Relaxed surfaces of Cs2WOF6 (Cc)

Miller indices refer to the conventional cell with roughly a = 15.5 Å, b = 6.7 Å, c = 10.8 Å, beta = 133.8°. A slab's termination, or an adsorbate's site, needn't be the most stable one. Unless it was free, the lattice is the bulk crystal's, which may come from another functional.

A (10-1) slab (8 Cs, 24 F, 4 O and 4 W atoms), relaxed in r2SCAN with the first 16 atoms held:
40
Lattice="6.5435 0 0 0 10.9172 0 0 0 25.083" pbc="T T F"
O 3.038 0.252 10.802
F 4.617 2.539 10.819
O 0.234 5.711 10.802
F 5.198 7.997 10.819
F 2.42 2.771 11.491
F 0.852 8.23 11.491
Cs 3.6 5.456 11.632
Cs 6.215 10.914 11.632
F 4.098 1.023 13.52
Cs 0.352 3.711 13.451
F 5.718 6.482 13.52
Cs 2.919 9.17 13.451
F 1.904 1.2 14.204
F 1.367 6.658 14.204
F 3.503 3.516 14.253
F 6.312 8.974 14.253
F 2.447 1.043 8.248
F 0.825 6.501 8.248
Cs 6.163 3.739 8.304
Cs 3.652 9.198 8.304
F 4.632 1.211 8.94
F 5.184 6.669 8.94
F 3.06 3.5 8.991
F 0.212 8.959 8.991
W 3.031 1.754 9.949
F 1.079 1.86 9.89
W 0.241 7.212 9.949
F 2.193 7.318 9.89
F 5.458 1.874 15.137
F 4.357 7.332 15.137
W 3.51 1.749 15.22
W 6.305 7.207 15.22
O 3.501 0.251 16.064
F 1.929 2.526 16.083
O 6.314 5.709 16.064
F 1.342 7.984 16.083
Cs 2.939 5.415 16.695
Cs 0.333 10.873 16.695
F 4.116 2.735 16.78
F 5.699 8.194 16.78

A (010) slab (16 Cs, 48 F, 8 O and 8 W atoms), relaxed in r2SCAN with the first 58 atoms held:
80
Lattice="10.9172 0 0 0.0029 10.5221 0 0 0 33.8425" pbc="T T F"
F 1.2 7.826 12.282
F 2.54 9.702 12.304
F 1.021 1.881 12.824
F 2.771 5.113 12.797
Cs 9.17 7.073 13.297
Cs 5.457 10.515 13.321
F 3.514 2.614 13.418
W 1.753 3.578 13.417
O 0.252 4.424 13.415
F 3.516 7.875 13.881
W 1.754 8.839 13.883
O 0.253 9.685 13.884
Cs 9.168 1.812 14.002
Cs 5.456 5.254 13.978
F 1.023 7.142 14.475
F 2.773 10.374 14.502
F 7.318 8.767 14.733
F 1.198 2.565 15.017
F 2.539 4.441 14.995
F 6.657 2.565 15.554
F 7.997 4.441 15.576
F 1.86 8.767 15.837
F 6.482 7.142 16.095
F 8.231 10.374 16.069
Cs 3.71 1.812 16.569
Cs 10.914 5.254 16.593
F 8.974 7.875 16.69
W 7.213 8.839 16.688
O 5.712 9.685 16.687
F 8.973 2.614 17.152
W 7.211 3.578 17.154
O 5.711 4.424 17.155
Cs 10.916 10.515 17.25
Cs 3.711 7.073 17.274
F 6.48 1.881 17.747
F 8.23 5.113 17.773
F 1.858 3.506 18.005
F 6.658 7.826 18.289
F 7.999 9.702 18.267
F 1.2 7.826 18.826
F 2.54 9.702 18.848
F 7.317 3.506 19.109
F 2.771 5.113 19.341
F 1.021 1.881 19.367
Cs 9.17 7.073 19.841
Cs 5.457 10.515 19.865
F 3.514 2.614 19.962
W 1.753 3.578 19.96
O 0.252 4.424 19.959
F 3.516 7.875 20.424
W 1.754 8.839 20.426
O 0.253 9.685 20.427
Cs 9.168 1.812 20.545
Cs 5.456 5.254 20.521
F 1.023 7.142 21.019
F 2.773 10.374 21.045
F 2.539 4.441 21.538
F 1.198 2.565 21.56
F 7.389 8.8 8.438
F 8.257 10.468 9.746
F 6.507 7.185 9.8
W 7.236 8.911 10.31
O 5.719 9.719 10.408
F 8.999 7.996 10.552
Cs 0.071 10.396 10.691
Cs 3.715 7.181 10.774
F 1.871 3.498 11.497
F 7.955 9.865 11.947
F 6.688 7.881 11.98
F 6.687 2.62 21.862
F 7.953 4.604 21.896
F 1.873 8.759 22.345
Cs 3.714 1.92 23.069
Cs 0.07 5.135 23.152
F 8.997 2.735 23.29
O 5.717 4.458 23.435
W 7.235 3.65 23.533
F 6.506 1.924 24.042
F 8.255 5.207 24.097
F 7.387 3.539 25.405

A (110) slab (8 Cs, 24 F, 4 O and 4 W atoms), relaxed in r2SCAN with the first 12 atoms held:
40
Lattice="8.2561 0 0 1.553 8.1107 0 0 0 26.2799" pbc="T T F"
F 5.635 1.267 11.396
F 9.518 8.061 11.547
F 4.535 4.812 11.85
Cs 7.366 6.099 11.914
F 8.074 2.126 12.223
Cs 2.722 2.258 12.477
Cs 2.709 6.714 13.803
F 5.581 6.891 14.083
Cs 6.34 2.89 14.407
F 0.838 4.19 14.447
F 4.086 0.936 14.821
O 8.002 7.701 14.932
F 3.166 4.561 8.399
Cs 8.536 4.868 8.493
Cs 3.749 0.755 8.913
F 6.499 2.02 8.855
F 3.097 6.748 9.061
O 5.515 5.549 9.355
F 8.359 7.955 9.551
O 0.716 1.645 9.74
W 3.95 5.311 10.031
F 4.05 3.38 10.126
W 7.428 1.477 10.475
F 7.1 3.397 10.6
F 2.122 5.089 10.873
F 4.176 6.965 11.096
F 1.198 2.036 15.212
O 3.257 3.84 15.428
F 6.559 5.591 15.683
W 6.471 7.545 15.717
W 1.704 3.689 16.166
F 1.313 5.586 16.204
F 4.658 7.247 16.528
F 5.298 1.047 16.785
F 8.125 3.411 16.94
F 2.214 2.207 17.292
Cs 0.188 0.107 17.423
F 7.091 6.968 17.461
Cs 5.267 4.306 17.872
F 2.302 4.414 17.883

A (100) slab (12 Cs, 36 F, 6 O and 6 W atoms), relaxed in r2SCAN with the first 20 atoms held:
60
Lattice="6.5435 0 0 0 10.5221 0 0 0 31.0108" pbc="T T F"
Cs 2.943 0.006 13.649
Cs 3.6 5.267 13.649
O 6.309 0.835 13.904
O 0.234 6.097 13.904
F 5.718 3.378 14.674
F 0.826 8.639 14.674
F 1.367 2.694 14.851
F 5.176 7.955 14.851
W 6.31 1.681 15.405
W 0.233 6.942 15.405
F 4.356 1.753 15.51
F 2.188 7.014 15.51
F 1.345 0.818 16.191
F 5.198 6.079 16.191
F 5.691 0.146 16.423
F 0.852 5.407 16.423
F 6.312 2.645 17.166
F 0.231 7.906 17.166
Cs 2.919 3.447 17.362
Cs 3.624 8.708 17.362
Cs 1.03 0.282 8.115
Cs 5.513 5.543 8.115
O 4.301 0.85 8.341
O 2.242 6.111 8.341
F 3.671 3.377 8.89
F 2.873 8.638 8.89
F 5.896 2.847 9.209
F 0.648 8.108 9.209
W 4.317 1.789 9.779
W 2.227 7.05 9.779
F 2.381 1.854 10.024
F 4.162 7.115 10.024
F 5.956 0.954 10.493
F 0.587 6.215 10.493
F 3.797 0.3 10.921
F 2.746 5.561 10.921
F 4.359 2.882 11.463
F 2.185 8.143 11.463
Cs 0.678 3.456 11.889
Cs 5.866 8.717 11.889
Cs 0.722 0.062 19.14
Cs 5.821 5.324 19.14
O 4.294 0.661 19.564
O 2.249 5.922 19.564
F 3.742 3.265 20.134
F 2.801 8.526 20.134
F 5.924 2.595 20.457
F 0.619 7.856 20.457
W 4.298 1.611 21.006
F 2.345 1.69 21.032
W 2.245 6.872 21.006
F 4.198 6.951 21.032
F 5.896 0.698 21.744
F 0.648 5.959 21.744
F 3.686 0.248 22.215
F 2.858 5.509 22.215
F 4.384 2.732 22.638
F 2.16 7.993 22.638
Cs 0.964 3.268 22.902
Cs 5.58 8.529 22.902
